Relaxed surfaces of CrVO3 (Ibca)

Miller indices refer to the conventional cell with roughly a = 9.4 Å, b = 9.4 Å, c = 9.4 Å. A slab's termination, or an adsorbate's site, needn't be the most stable one. Unless it was free, the lattice is the bulk crystal's, which may come from another functional.

A (111) slab (24 Cr, 72 O and 24 V atoms, net moment 72 μB), relaxed in r2SCAN+U with the first 40 atoms held:
120
Lattice="13.1724 0 0 6.4899 11.4847 0 0 0 21.9038" pbc="T T F"
O 8.154 10.682 6.049
O 13.331 1.911 6.134
O 18.226 10.754 6.115
O 3.48 1.796 6.408
O 10.174 2.155 6.353
O 6.436 7.835 6.374
O 6.549 2.065 6.502
O 8.406 4.719 6.512
O 5.175 5.026 6.486
O 11.482 10.902 6.544
O 11.472 4.692 6.599
O 16.835 7.712 6.575
V 7.982 8.948 6.845
Cr 0.143 0.102 6.948
V 1.787 2.604 6.929
V 8.411 2.769 6.852
V 4.882 3.078 6.855
Cr 6.917 6.023 6.877
Cr 10.321 0.29 6.988
Cr 6.667 0.206 7.113
V 11.907 2.836 7.098
Cr 3.497 5.847 7.052
Cr 9.952 5.771 7.083
V 18.18 9.048 7.083
Cr 9.693 11.443 7.151
Cr 12.931 5.651 7.306
O 14.719 6.569 7.329
O 11.522 7.141 7.318
V 15.221 8.5 7.266
V 11.643 9.12 7.259
O 13.583 9.682 7.374
O 8.501 0.806 7.637
O 3.078 3.973 7.575
O 8.515 7.061 7.553
O 9.699 9.485 7.736
O 16.441 10.007 7.75
O 13.64 3.861 7.755
O 1.64 0.916 8.02
O 11.793 0.975 8.007
O 6.667 9.868 8.003
O 8.301 3.165 8.742
O 6.624 5.71 8.743
O 5.227 3.038 8.774
O 6.438 0.209 9.02
O 10.102 5.589 8.986
O 3.635 6.029 8.957
O 11.532 3.284 9.137
O 3.795 0.113 9.154
O 13.03 5.891 9.212
O 4.861 8.51 9.177
O 15.007 8.479 9.246
O 11.801 8.94 9.222
V 8.182 1.207 9.541
Cr 3.636 4.092 9.504
V 14.918 6.528 9.494
V 8.37 6.596 9.5
V 11.408 7.014 9.516
Cr 13.556 9.835 9.515
Cr 6.728 3.969 9.704
Cr 13.317 3.964 9.71
Cr 10.006 9.705 9.686
Cr 16.55 9.711 9.699
V 2.062 0.915 9.89
V 5.09 1.34 9.915
V 11.711 1.408 9.915
Cr 9.819 3.844 9.909
V 5.271 6.73 9.865
Cr 6.366 9.578 9.887
O 18.091 10.945 10.142
O 13.61 2.03 10.209
O 9.668 7.83 10.236
O 8.163 10.432 10.165
O 15.071 10.91 10.221
O 15.101 4.652 10.277
O 3.347 2.341 10.428
O 7.013 7.733 10.382
O 9.82 1.907 10.452
O 8.226 4.898 10.636
O 6.835 2.231 10.666
O 5.156 4.773 10.667
O 11.82 7.023 11.391
O 14.837 6.964 11.399
O 13.284 9.546 11.397
O 16.66 9.414 11.641
O 10.32 9.95 11.608
O 12.99 4.072 11.659
O 10.378 3.968 11.837
O 4.954 7.134 11.766
O 4.945 0.894 11.861
O 6.3 9.728 11.992
O 1.943 0.79 12.135
O 11.907 1.369 12.075
Cr 13.697 2.28 12.118
V 8.311 10.308 12.059
V 17.893 10.925 12.125
Cr 10.27 8.005 12.236
Cr 3.506 2.169 12.334
V 14.722 5.1 12.315
Cr 6.774 7.754 12.287
V 14.937 10.376 12.315
Cr 9.957 2.089 12.358
Cr 16.305 7.653 12.418
Cr 6.543 1.93 12.534
V 11.664 5.339 12.479
Cr 13.316 7.835 12.461
V 11.973 10.48 12.547
V 8.574 4.869 12.555
V 5.049 5.176 12.559
O 9.791 0.225 12.835
O 1.982 3.245 12.819
O 8.468 8.582 12.824
O 8.281 2.922 12.927
O 5.05 3.23 12.903
O 6.911 5.892 12.904
O 7.034 0.117 13.005
O 9.97 6.162 12.985
O 3.284 5.786 13.056
O 13.297 6.025 13.276
O 14.893 8.671 13.292
O 11.797 8.75 13.354
